Relaxed structures from a DFT study of an adatom of K on free-standing monolayer 1T-HfS2

They can include metastable forms and reference structures, such as a clean host or a free molecule. Learned potentials proposed many of the starting structures, and made any amorphous part.

A slab (Hf36KS72, charge +1), relaxed in r2SCAN+rVV10:
109
Lattice="21.7999 0 0 -10.8999 18.8793 0 0 0 19" pbc="T T F"
S 19.984 1.05 6.852
S 1.832 1.062 6.883
S 5.457 1.058 6.916
S 9.084 1.058 6.923
S 12.711 1.058 6.914
S 16.336 1.062 6.881
S 0.019 4.202 6.883
S 3.651 4.206 6.916
S 7.271 4.202 6.935
S 10.897 4.202 6.935
S 14.518 4.206 6.915
S 18.149 4.202 6.882
S -1.815 7.342 6.903
S 1.828 7.343 6.916
S 5.458 7.343 6.935
S 9.084 7.342 6.944
S 12.71 7.343 6.935
S 16.34 7.343 6.915
S -3.636 10.487 6.911
S 0.005 10.487 6.911
S 3.641 10.485 6.923
S 7.271 10.482 6.935
S 10.898 10.483 6.935
S 14.527 10.485 6.923
S -5.452 13.633 6.911
S -1.816 13.636 6.909
S 1.821 13.633 6.91
S 5.455 13.626 6.914
S 9.084 13.616 6.914
S 12.713 13.626 6.915
S -7.266 16.782 6.903
S -3.632 16.786 6.911
S 0 16.786 6.91
S 3.634 16.782 6.902
S 7.271 16.763 6.881
S 10.897 16.763 6.882
Hf 14.519 -0.002 8.333
Hf -1.815 3.169 8.253
Hf 1.847 3.164 8.321
Hf 16.321 3.164 8.32
Hf -3.637 6.308 8.334
Hf 0.006 6.308 8.335
Hf -1.816 9.447 8.34
Hf -3.631 12.588 8.344
Hf 0 12.588 8.344
Hf -9.072 15.722 8.334
Hf -5.443 15.73 8.34
Hf -1.815 15.732 8.344
Hf 1.812 15.73 8.339
Hf 5.441 15.722 8.333
Hf 9.085 15.698 8.319
Hf -10.88 18.868 8.252
Hf -7.251 18.877 8.335
Hf 7.248 18.868 8.251
Hf 7.272 -0.001 8.351
Hf 10.896 -0.001 8.35
Hf 5.464 3.149 8.366
Hf 9.084 3.149 8.371
Hf 12.704 3.15 8.364
Hf 3.643 6.304 8.366
Hf 7.271 6.296 8.381
Hf 10.897 6.296 8.38
Hf 14.526 6.304 8.365
Hf -5.45 9.445 8.351
Hf 1.819 9.445 8.351
Hf 5.452 9.439 8.371
Hf 9.084 9.437 8.38
Hf 12.716 9.439 8.37
Hf -7.261 12.583 8.351
Hf 3.631 12.584 8.35
Hf 7.262 12.574 8.364
Hf 10.906 12.574 8.365
S -0.013 2.09 9.743
S 18.181 2.09 9.742
S 9.084 17.846 9.742
S 3.62 2.095 9.78
S 7.265 2.091 9.801
S 10.904 2.091 9.801
S 14.548 2.094 9.778
S -1.816 5.219 9.754
S 1.807 5.235 9.78
S 5.445 5.241 9.807
S 9.085 5.241 9.815
S 12.724 5.241 9.806
S 16.361 5.234 9.779
S -3.628 8.384 9.781
S -0.003 8.385 9.781
S 3.627 8.393 9.801
S 7.264 8.394 9.815
S 10.904 8.393 9.815
S 14.541 8.392 9.801
S -5.446 11.54 9.788
S -1.816 11.536 9.781
S 1.815 11.54 9.787
S 5.446 11.544 9.801
S 9.084 11.545 9.806
S 12.722 11.544 9.801
S -7.27 14.692 9.781
S -3.634 14.685 9.781
S 0.003 14.686 9.781
S 3.638 14.692 9.78
S 7.271 14.699 9.778
S 10.897 14.699 9.779
S -9.105 17.844 9.754
S -5.457 17.831 9.781
S -1.815 17.828 9.787
S 1.826 17.831 9.78
S 5.473 17.844 9.752
K 19.982 1.048 12.148

A slab (Hf36KS72, charge +1), relaxed in r2SCAN+rVV10:
109
Lattice="21.7999 0 0 -10.8999 18.8793 0 0 0 19" pbc="T T F"
S 1.841 1.063 6.832
S 19.959 1.063 6.834
S 10.9 16.754 6.834
S 5.469 1.063 6.887
S 9.089 1.058 6.912
S 12.713 1.058 6.913
S 16.333 1.063 6.889
S 0 4.197 6.872
S 3.655 4.205 6.887
S 7.277 4.201 6.918
S 10.901 4.201 6.928
S 14.525 4.201 6.92
S 18.146 4.205 6.889
S -1.823 7.343 6.894
S 1.823 7.343 6.893
S 5.461 7.342 6.912
S 9.088 7.34 6.929
S 12.714 7.34 6.929
S 16.341 7.342 6.914
S -3.639 10.485 6.902
S 0 10.488 6.896
S 3.64 10.486 6.902
S 7.273 10.481 6.914
S 10.901 10.478 6.921
S 14.528 10.481 6.914
S -5.453 13.629 6.894
S -1.817 13.636 6.896
S 1.818 13.636 6.896
S 5.454 13.629 6.895
S 9.087 13.613 6.89
S 12.714 13.612 6.89
S -7.265 16.781 6.872
S -3.629 16.787 6.893
S 0.001 16.789 6.902
S 3.63 16.788 6.895
S 7.267 16.782 6.874
Hf 0 0 8.162
Hf 3.661 0.006 8.282
Hf 7.28 -0.001 8.335
Hf 10.9 0 8.346
Hf 14.52 0 8.337
Hf 18.139 0.006 8.285
Hf 1.836 3.168 8.281
Hf 5.466 3.155 8.342
Hf 16.335 3.156 8.345
Hf 19.964 3.168 8.283
Hf -3.639 6.305 8.338
Hf 0 6.305 8.316
Hf 3.639 6.304 8.336
Hf -5.449 9.44 8.348
Hf -1.816 9.444 8.331
Hf 1.817 9.444 8.33
Hf 5.451 9.44 8.347
Hf -7.258 12.576 8.338
Hf -3.628 12.585 8.331
Hf 0.001 12.586 8.33
Hf 3.631 12.585 8.331
Hf 7.26 12.576 8.338
Hf 10.901 12.568 8.346
Hf -5.44 15.727 8.316
Hf -1.812 15.731 8.33
Hf 1.814 15.731 8.331
Hf 5.442 15.728 8.317
Hf 9.076 15.705 8.285
Hf 12.726 15.706 8.282
Hf 9.089 3.149 8.361
Hf 12.712 3.15 8.362
Hf 7.272 6.296 8.361
Hf 10.9 6.294 8.372
Hf 14.529 6.296 8.363
Hf 9.084 9.434 8.363
Hf 12.718 9.434 8.363
S 0.001 2.067 9.71
S 3.615 2.087 9.745
S 18.187 2.087 9.748
S 10.901 14.707 9.748
S -9.109 17.846 9.71
S 9.111 17.847 9.712
S 7.259 2.091 9.784
S 10.9 2.091 9.795
S 14.541 2.091 9.786
S -1.809 5.228 9.753
S 1.811 5.228 9.752
S 5.441 5.241 9.784
S 9.08 5.242 9.803
S 12.721 5.243 9.804
S 16.36 5.241 9.786
S -3.626 8.39 9.778
S 0.001 8.383 9.765
S 3.627 8.39 9.777
S 7.261 8.394 9.795
S 10.901 8.395 9.804
S 14.54 8.394 9.797
S -5.447 11.544 9.778
S -1.815 11.538 9.77
S 1.817 11.538 9.769
S 5.448 11.544 9.778
S 9.082 11.547 9.786
S 12.719 11.548 9.787
S -7.277 14.699 9.753
S -3.639 14.688 9.765
S 0 14.684 9.769
S 3.64 14.688 9.766
S 7.278 14.698 9.754
S -5.467 17.834 9.752
S -1.821 17.826 9.777
S 1.821 17.826 9.778
S 5.468 17.833 9.754
K 0.004 0.001 12.168

A slab (Hf36KS72, net moment 1 μB), relaxed in r2SCAN+rVV10:
109
Lattice="21.7999 0 0 -10.8999 18.8793 0 0 0 19" pbc="T T F"
S 19.981 1.049 6.903
S 1.838 1.062 6.936
S 16.333 1.059 6.928
S 0.022 4.209 6.938
S 18.15 4.207 6.922
S 7.267 16.761 6.936
S 10.899 16.762 6.928
S 5.458 1.058 6.981
S 9.083 1.057 6.987
S 12.707 1.057 6.975
S 3.653 4.207 6.969
S 7.27 4.203 7
S 10.894 4.202 6.989
S 14.51 4.21 6.967
S -1.814 7.345 6.965
S 1.827 7.346 6.981
S 5.458 7.344 6.999
S 9.082 7.343 7.007
S 12.71 7.344 6.993
S 16.34 7.346 6.976
S -3.635 10.49 6.98
S 0.004 10.488 6.976
S 3.64 10.486 6.993
S 7.269 10.483 6.994
S 10.897 10.484 6.999
S 14.528 10.487 6.982
S -5.451 13.634 6.979
S -1.816 13.636 6.982
S 1.82 13.634 6.98
S 5.452 13.625 6.98
S 9.084 13.613 6.972
S 12.713 13.625 6.98
S -7.263 16.782 6.969
S -3.632 16.785 6.976
S -0.001 16.785 6.981
S 3.632 16.781 6.959
Hf -1.814 3.168 8.301
Hf -10.88 18.868 8.303
Hf 7.246 18.869 8.305
Hf 7.271 -0.001 8.421
Hf 10.895 0 8.417
Hf 14.519 0 8.393
Hf 5.464 3.148 8.432
Hf 9.085 3.149 8.435
Hf 12.706 3.148 8.424
Hf 1.849 3.164 8.377
Hf 16.321 3.164 8.362
Hf -3.637 6.303 8.394
Hf 0.005 6.305 8.399
Hf 3.642 6.302 8.43
Hf 7.27 6.294 8.445
Hf 10.898 6.295 8.441
Hf 14.527 6.302 8.422
Hf -5.451 9.443 8.416
Hf -1.817 9.444 8.411
Hf 1.818 9.444 8.421
Hf 5.452 9.439 8.439
Hf 9.085 9.437 8.445
Hf 12.717 9.438 8.433
Hf -7.262 12.584 8.42
Hf -3.631 12.587 8.417
Hf 0.001 12.587 8.417
Hf 3.632 12.584 8.421
Hf 7.263 12.575 8.427
Hf 10.907 12.575 8.43
Hf -9.076 15.723 8.396
Hf -5.446 15.731 8.412
Hf -1.817 15.733 8.418
Hf 1.814 15.732 8.41
Hf 5.442 15.725 8.396
Hf 9.082 15.698 8.373
Hf -7.253 18.877 8.398
S -0.011 2.09 9.799
S 3.619 2.095 9.842
S 14.552 2.098 9.841
S 18.175 2.094 9.787
S -1.816 5.213 9.813
S 1.808 5.231 9.844
S 16.36 5.23 9.836
S 3.642 14.692 9.849
S 7.275 14.7 9.845
S 10.895 14.698 9.839
S -9.107 17.844 9.813
S 1.828 17.834 9.849
S 5.476 17.846 9.812
S 9.084 17.843 9.794
S 7.265 2.092 9.875
S 10.906 2.092 9.865
S 5.446 5.241 9.873
S 9.086 5.241 9.882
S 12.726 5.24 9.866
S -3.63 8.38 9.853
S -0.003 8.381 9.85
S 3.628 8.39 9.875
S 7.266 8.392 9.881
S 10.906 8.392 9.884
S 14.542 8.389 9.864
S -5.447 11.538 9.856
S -1.816 11.534 9.855
S 1.817 11.539 9.859
S 5.449 11.544 9.87
S 9.085 11.544 9.871
S 12.721 11.542 9.869
S -7.273 14.692 9.855
S -3.633 14.684 9.854
S 0.005 14.686 9.859
S -5.459 17.831 9.853
S -1.814 17.829 9.859
K 19.972 1.052 12.097

A slab (Hf36KS72, net moment 1 μB), relaxed in r2SCAN+rVV10:
109
Lattice="21.7999 0 0 -10.8999 18.8793 0 0 0 19" pbc="T T F"
S 1.851 1.068 6.88
S 19.951 1.067 6.882
S 0.001 4.208 6.935
S 10.901 16.748 6.873
S -7.256 16.778 6.937
S 7.26 16.78 6.931
S 5.477 1.068 6.959
S 9.091 1.062 7.004
S 12.708 1.063 7.002
S 16.324 1.068 6.956
S 3.663 4.21 6.953
S 7.282 4.205 7.013
S 10.901 4.205 7.025
S 14.518 4.207 7.013
S 18.14 4.212 6.953
S -1.825 7.349 6.977
S 1.826 7.348 6.976
S 5.465 7.343 7.004
S 9.091 7.34 7.032
S 12.711 7.34 7.033
S 16.336 7.344 7.008
S -3.64 10.486 6.998
S 0 10.49 6.983
S 3.641 10.486 6.995
S 7.274 10.476 7
S 10.901 10.473 7.017
S 14.528 10.477 7.004
S -5.449 13.626 6.979
S -1.817 13.636 6.989
S 1.817 13.636 6.986
S 5.45 13.624 6.974
S 9.088 13.602 6.959
S 12.714 13.603 6.962
S -3.623 16.787 6.972
S 0 16.791 6.995
S 3.624 16.789 6.967
Hf 0.001 0.001 8.196
Hf 3.663 0.006 8.342
Hf 18.137 0.007 8.342
Hf 1.839 3.168 8.34
Hf 19.966 3.167 8.341
Hf 9.074 15.705 8.337
Hf 12.724 15.706 8.339
Hf 7.278 -0.001 8.421
Hf 10.9 0.001 8.441
Hf 14.521 0.002 8.418
Hf 5.466 3.153 8.427
Hf 16.337 3.154 8.423
Hf -3.638 6.301 8.422
Hf 0 6.302 8.391
Hf 3.639 6.301 8.421
Hf -5.449 9.439 8.445
Hf -1.816 9.443 8.425
Hf 1.818 9.443 8.421
Hf 5.451 9.439 8.441
Hf -7.259 12.578 8.425
Hf -3.628 12.585 8.426
Hf 0.002 12.587 8.423
Hf 3.632 12.586 8.423
Hf 7.262 12.578 8.42
Hf 10.901 12.57 8.43
Hf -5.441 15.728 8.396
Hf -1.813 15.732 8.425
Hf 1.815 15.732 8.422
Hf 5.442 15.73 8.384
Hf 9.088 3.149 8.46
Hf 12.713 3.149 8.459
Hf 7.271 6.295 8.459
Hf 10.9 6.293 8.482
Hf 14.53 6.295 8.462
Hf 9.083 9.435 8.463
Hf 12.718 9.435 8.464
S 0.002 2.06 9.764
S 3.608 2.082 9.812
S 18.193 2.082 9.811
S -1.805 5.218 9.827
S 1.808 5.219 9.827
S -7.284 14.704 9.834
S 3.648 14.691 9.849
S 7.284 14.705 9.828
S 10.9 14.716 9.812
S -9.113 17.848 9.758
S -5.475 17.835 9.829
S 5.475 17.833 9.824
S 9.113 17.847 9.757
S 7.254 2.088 9.881
S 10.901 2.088 9.893
S 14.548 2.088 9.879
S 5.437 5.236 9.875
S 9.077 5.24 9.908
S 12.724 5.239 9.908
S 16.365 5.234 9.876
S -3.624 8.384 9.876
S 0.002 8.377 9.852
S 3.626 8.384 9.873
S 7.259 8.394 9.894
S 10.9 8.398 9.914
S 14.542 8.393 9.897
S -5.449 11.546 9.872
S -1.815 11.537 9.865
S 1.819 11.537 9.863
S 5.451 11.547 9.868
S 9.082 11.554 9.877
S 12.718 11.555 9.879
S -3.642 14.689 9.854
S 0.002 14.684 9.869
S -1.823 17.826 9.87
S 1.825 17.826 9.868
K 10.893 18.869 12.127

A slab (Hf36KS72, net moment 1 μB), relaxed in r2SCAN+rVV10:
109
Lattice="21.7999 0 0 -10.8999 18.8793 0 0 0 19" pbc="T T F"
S 1.842 1.067 6.884
S 5.473 1.065 6.942
S 16.326 1.064 6.949
S 19.957 1.062 6.873
S 0.001 4.201 6.926
S 9.084 13.608 6.949
S 12.714 13.609 6.941
S -7.26 16.777 6.924
S 7.263 16.779 6.923
S 10.895 16.75 6.883
S 9.089 1.061 6.985
S 12.711 1.059 6.979
S 3.658 4.208 6.952
S 7.279 4.202 6.989
S 10.899 4.202 7.004
S 14.522 4.202 6.986
S 18.141 4.208 6.95
S -1.825 7.345 6.963
S 1.824 7.344 6.96
S 5.461 7.343 6.986
S 9.089 7.34 7
S 12.712 7.339 7.003
S 16.339 7.342 6.979
S -3.639 10.485 6.971
S -0.001 10.488 6.97
S 3.639 10.485 6.973
S 7.272 10.478 6.985
S 10.9 10.474 6.987
S 14.527 10.477 6.984
S -5.452 13.629 6.962
S -1.817 13.635 6.965
S 1.817 13.635 6.969
S 5.451 13.627 6.957
S -3.627 16.785 6.963
S 0 16.788 6.971
S 3.627 16.788 6.961
Hf 0.003 -0.001 8.207
Hf 3.664 0.004 8.335
Hf 18.141 0.01 8.336
Hf 1.84 3.165 8.341
Hf 19.967 3.165 8.334
Hf 9.076 15.707 8.338
Hf 12.724 15.707 8.336
Hf 7.279 -0.002 8.403
Hf 10.901 0 8.419
Hf 14.523 0.001 8.405
Hf 9.089 3.149 8.437
Hf 12.715 3.149 8.435
Hf 5.466 3.153 8.413
Hf 16.338 3.156 8.407
Hf -3.636 6.302 8.407
Hf -0.001 6.299 8.385
Hf 3.638 6.304 8.408
Hf 7.272 6.296 8.436
Hf 10.903 6.293 8.448
Hf 14.533 6.298 8.435
Hf -5.45 9.44 8.42
Hf -1.817 9.442 8.405
Hf 1.815 9.442 8.404
Hf 5.451 9.44 8.42
Hf 9.087 9.436 8.436
Hf 12.72 9.436 8.434
Hf -7.26 12.578 8.403
Hf -3.631 12.583 8.404
Hf -0.001 12.587 8.406
Hf 3.632 12.586 8.404
Hf 7.263 12.576 8.404
Hf 10.904 12.573 8.408
Hf -5.442 15.726 8.385
Hf -1.814 15.731 8.405
Hf 1.815 15.731 8.403
Hf 5.445 15.731 8.377
S 0.003 2.067 9.76
S 3.613 2.083 9.811
S 18.193 2.086 9.81
S -1.807 5.22 9.823
S 1.812 5.222 9.818
S 0.001 8.381 9.84
S -1.815 11.538 9.844
S 1.819 11.537 9.847
S 5.452 11.544 9.849
S -7.279 14.701 9.815
S -3.641 14.69 9.841
S 0.003 14.684 9.843
S 3.645 14.69 9.837
S 7.283 14.701 9.814
S 10.903 14.712 9.81
S -9.108 17.846 9.765
S -5.47 17.836 9.816
S 1.825 17.826 9.848
S 5.475 17.836 9.82
S 9.112 17.847 9.759
S 7.258 2.089 9.855
S 10.902 2.091 9.873
S 14.547 2.092 9.854
S 5.441 5.238 9.861
S 9.081 5.242 9.879
S 12.724 5.242 9.883
S 16.365 5.237 9.856
S -3.624 8.389 9.85
S 3.629 8.388 9.85
S 7.263 8.395 9.872
S 10.903 8.396 9.879
S 14.541 8.395 9.874
S -5.449 11.546 9.855
S 9.086 11.551 9.86
S 12.721 11.551 9.854
S -1.822 17.827 9.854
K 21.795 -0.001 12.127

A slab (Hf36KS72, net moment 1 μB), relaxed in r2SCAN+rVV10:
109
Lattice="21.7999 0 0 -10.8999 18.8793 0 0 0 19" pbc="T T F"
S 19.981 1.05 6.904
S 1.838 1.06 6.927
S 16.331 1.06 6.926
S 0.019 4.21 6.932
S 18.148 4.207 6.923
S 7.264 16.761 6.932
S 10.9 16.76 6.924
S 5.459 1.057 6.976
S 9.083 1.056 6.984
S 12.706 1.057 6.975
S 3.656 4.21 6.961
S 7.272 4.203 6.996
S 10.894 4.202 6.989
S 14.509 4.21 6.967
S -1.816 7.347 6.961
S 1.828 7.348 6.977
S 5.459 7.345 6.994
S 9.083 7.343 7.004
S 12.709 7.344 6.991
S 16.338 7.348 6.975
S -3.636 10.491 6.978
S 0.003 10.49 6.975
S 3.639 10.486 6.989
S 7.269 10.481 6.991
S 10.897 10.481 6.994
S 14.528 10.486 6.98
S -5.45 13.633 6.975
S -1.817 13.636 6.981
S 1.818 13.633 6.977
S 5.451 13.623 6.977
S 9.083 13.609 6.964
S 12.714 13.623 6.975
S -7.263 16.78 6.964
S -3.631 16.784 6.973
S -0.003 16.784 6.979
S 3.629 16.78 6.959
Hf -1.816 3.17 8.302
Hf -10.879 18.868 8.3
Hf 7.248 18.868 8.304
Hf 3.647 -0.002 8.394
Hf 7.271 -0.002 8.417
Hf 10.896 -0.001 8.416
Hf 14.52 0 8.392
Hf 5.465 3.148 8.424
Hf 9.085 3.148 8.433
Hf 12.705 3.149 8.422
Hf 1.85 3.165 8.364
Hf 16.32 3.165 8.363
Hf -3.638 6.306 8.391
Hf 0.005 6.307 8.394
Hf 3.642 6.303 8.425
Hf 7.271 6.295 8.441
Hf 10.899 6.296 8.44
Hf 14.527 6.304 8.422
Hf -5.451 9.445 8.416
Hf -1.818 9.445 8.408
Hf 1.818 9.445 8.418
Hf 5.452 9.439 8.435
Hf 9.085 9.437 8.441
Hf 12.717 9.439 8.432
Hf -7.262 12.583 8.416
Hf -3.632 12.588 8.416
Hf -0.001 12.588 8.417
Hf 3.63 12.584 8.418
Hf 7.263 12.575 8.424
Hf 10.907 12.574 8.423
Hf -9.072 15.722 8.392
Hf -5.445 15.73 8.408
Hf -1.816 15.732 8.416
Hf 1.814 15.732 8.408
Hf 5.443 15.723 8.393
Hf 9.086 15.696 8.364
S -0.007 2.093 9.793
S 3.619 2.096 9.834
S 14.553 2.097 9.839
S 18.177 2.094 9.787
S -1.815 5.215 9.809
S 1.808 5.23 9.837
S 16.361 5.231 9.836
S -0.002 8.381 9.847
S 3.642 14.692 9.847
S 7.276 14.7 9.84
S 10.895 14.699 9.833
S -9.107 17.845 9.809
S -5.459 17.832 9.849
S 1.829 17.834 9.849
S 5.478 17.846 9.81
S 9.086 17.841 9.791
S 7.264 2.093 9.87
S 10.906 2.092 9.863
S 5.445 5.24 9.867
S 9.085 5.241 9.88
S 12.726 5.24 9.865
S -3.629 8.381 9.851
S 3.628 8.39 9.87
S 7.266 8.392 9.877
S 10.905 8.393 9.882
S 14.542 8.39 9.863
S -5.447 11.539 9.855
S -1.816 11.535 9.856
S 1.817 11.539 9.857
S 5.449 11.544 9.868
S 9.086 11.545 9.866
S 12.721 11.544 9.867
S -7.273 14.693 9.851
S -3.635 14.685 9.852
S 0.004 14.686 9.858
S -1.814 17.829 9.856
K 19.989 1.05 12.096

A slab (Hf36KS72, charge +1), relaxed in HSE06:
109
Lattice="21.8967 0 0 -10.9484 18.9631 0 0 0 19" pbc="T T F"
S 1.852 1.068 6.825
S 20.047 1.069 6.823
S 10.95 16.826 6.825
S 5.491 1.066 6.884
S 9.127 1.062 6.906
S 12.769 1.062 6.904
S 16.405 1.068 6.88
S 0 4.213 6.866
S 3.67 4.222 6.882
S 7.308 4.219 6.912
S 10.949 4.219 6.92
S 14.589 4.22 6.911
S 18.227 4.223 6.881
S -1.831 7.375 6.886
S 1.831 7.374 6.886
S 5.484 7.373 6.904
S 9.128 7.372 6.92
S 12.77 7.373 6.921
S 16.413 7.374 6.906
S -3.656 10.532 6.895
S 0 10.534 6.887
S 3.655 10.532 6.892
S 7.305 10.527 6.904
S 10.949 10.525 6.913
S 14.593 10.528 6.907
S -5.478 13.691 6.89
S -1.826 13.696 6.889
S 1.825 13.696 6.886
S 5.478 13.69 6.885
S 9.128 13.674 6.882
S 12.771 13.674 6.885
S -7.299 16.856 6.87
S -3.647 16.862 6.889
S -0.001 16.863 6.894
S 3.646 16.862 6.885
S 7.3 16.856 6.865
Hf 0 0 8.146
Hf 3.677 0.007 8.277
Hf 7.312 -0.001 8.328
Hf 10.948 0 8.335
Hf 14.585 0 8.324
Hf 18.22 0.007 8.272
Hf 1.844 3.181 8.274
Hf 5.491 3.17 8.334
Hf 16.407 3.17 8.332
Hf 20.053 3.181 8.274
Hf -3.655 6.332 8.326
Hf 0 6.332 8.305
Hf 3.656 6.332 8.325
Hf -5.474 9.481 8.337
Hf -1.824 9.486 8.319
Hf 1.825 9.486 8.317
Hf 5.475 9.481 8.333
Hf -7.291 12.631 8.33
Hf -3.645 12.64 8.321
Hf 0 12.642 8.318
Hf 3.646 12.641 8.317
Hf 7.292 12.631 8.325
Hf 10.949 12.623 8.335
Hf -5.465 15.797 8.309
Hf -1.821 15.8 8.32
Hf 1.822 15.8 8.318
Hf 5.465 15.798 8.304
Hf 9.116 15.775 8.273
Hf 12.781 15.775 8.276
Hf 9.129 3.163 8.351
Hf 12.768 3.163 8.35
Hf 7.304 6.324 8.35
Hf 10.949 6.321 8.36
Hf 14.593 6.324 8.351
Hf 9.123 9.476 8.351
Hf 12.774 9.476 8.352
S 0 2.072 9.696
S 3.631 2.097 9.735
S 18.266 2.096 9.733
S -1.818 5.25 9.739
S 1.819 5.251 9.739
S 0.001 8.42 9.75
S -7.311 14.763 9.743
S 3.657 14.753 9.749
S 7.31 14.763 9.738
S 10.947 14.771 9.735
S -9.155 17.928 9.698
S -5.492 17.913 9.742
S 5.492 17.913 9.737
S 9.154 17.928 9.695
S 7.292 2.102 9.772
S 10.949 2.101 9.78
S 14.606 2.1 9.77
S 5.465 5.265 9.771
S 9.121 5.266 9.788
S 12.777 5.265 9.788
S 16.432 5.264 9.771
S -3.643 8.426 9.763
S 3.644 8.427 9.761
S 7.293 8.431 9.78
S 10.948 8.431 9.789
S 14.604 8.431 9.782
S -5.471 11.594 9.765
S -1.823 11.589 9.755
S 1.825 11.589 9.753
S 5.472 11.595 9.761
S 9.121 11.598 9.771
S 12.774 11.598 9.773
S 0.001 14.749 9.754
S -3.655 14.753 9.753
S -1.828 17.905 9.764
S 1.83 17.905 9.762
K 0 -0.002 12.177

A slab (Hf36KS72, net moment 1 μB), relaxed in HSE06:
109
Lattice="21.8967 0 0 -10.9484 18.9631 0 0 0 19" pbc="T T F"
S 1.846 1.067 6.929
S 16.404 1.065 6.924
S 20.068 1.054 6.896
S 0.021 4.227 6.934
S 18.228 4.224 6.918
S 7.298 16.833 6.933
S 10.947 16.833 6.922
S 5.483 1.063 6.979
S 9.123 1.061 6.987
S 12.763 1.062 6.976
S 3.67 4.226 6.967
S 7.303 4.222 7
S 10.943 4.22 6.991
S 14.575 4.228 6.968
S -1.824 7.379 6.96
S 1.837 7.379 6.98
S 5.482 7.376 6.999
S 9.122 7.375 7.008
S 12.765 7.376 6.992
S 16.41 7.379 6.974
S -3.653 10.536 6.979
S 0.004 10.536 6.977
S 3.656 10.532 6.991
S 7.301 10.528 6.995
S 10.944 10.528 6.998
S 14.591 10.532 6.981
S -5.475 13.693 6.977
S -1.825 13.696 6.983
S 1.826 13.693 6.98
S 5.476 13.683 6.979
S 9.124 13.671 6.969
S 12.769 13.683 6.978
S -7.296 16.855 6.966
S -3.648 16.859 6.976
S -0.002 16.859 6.981
S 3.647 16.854 6.958
Hf -1.824 3.182 8.293
Hf -10.929 18.952 8.292
Hf 7.281 18.953 8.296
Hf 7.303 -0.001 8.416
Hf 10.945 0 8.414
Hf 14.587 0.002 8.388
Hf 1.855 3.176 8.368
Hf 5.488 3.161 8.425
Hf 9.126 3.162 8.432
Hf 12.764 3.162 8.419
Hf 16.395 3.178 8.361
Hf -3.655 6.33 8.386
Hf 0.004 6.333 8.391
Hf 3.657 6.329 8.425
Hf 7.304 6.322 8.441
Hf 10.948 6.323 8.438
Hf 14.592 6.33 8.419
Hf -5.476 9.485 8.413
Hf -1.827 9.484 8.405
Hf 1.826 9.486 8.416
Hf 5.477 9.481 8.434
Hf 9.127 9.478 8.44
Hf 12.774 9.48 8.43
Hf -7.296 12.639 8.414
Hf -3.65 12.643 8.414
Hf -0.002 12.643 8.414
Hf 3.647 12.64 8.416
Hf 7.296 12.632 8.424
Hf 10.956 12.63 8.423
Hf -9.116 15.793 8.39
Hf -5.471 15.8 8.407
Hf -1.825 15.803 8.415
Hf 1.823 15.804 8.405
Hf 5.468 15.794 8.391
Hf 9.126 15.768 8.366
Hf -7.286 18.961 8.392
S -0.014 2.098 9.788
S 3.634 2.104 9.831
S 14.618 2.106 9.834
S 18.261 2.101 9.779
S -1.824 5.236 9.799
S 1.814 5.253 9.834
S 16.434 5.253 9.83
S -3.645 8.415 9.843
S -0.003 8.417 9.84
S -5.471 11.589 9.849
S -1.824 11.584 9.848
S -7.306 14.758 9.846
S -3.651 14.75 9.846
S 3.659 14.758 9.84
S 7.309 14.767 9.837
S 10.944 14.765 9.83
S -9.149 17.925 9.8
S -5.485 17.912 9.844
S 1.838 17.913 9.841
S 5.503 17.926 9.801
S 9.126 17.925 9.784
S 7.296 2.102 9.866
S 10.955 2.101 9.857
S 5.469 5.263 9.864
S 9.126 5.264 9.875
S 12.783 5.263 9.859
S 3.644 8.427 9.865
S 7.298 8.43 9.874
S 10.954 8.429 9.878
S 14.607 8.427 9.857
S 1.825 11.589 9.851
S 5.473 11.595 9.862
S 9.126 11.597 9.862
S 12.777 11.595 9.862
S 0.005 14.752 9.851
S -1.822 17.908 9.85
K 20.074 1.053 12.104
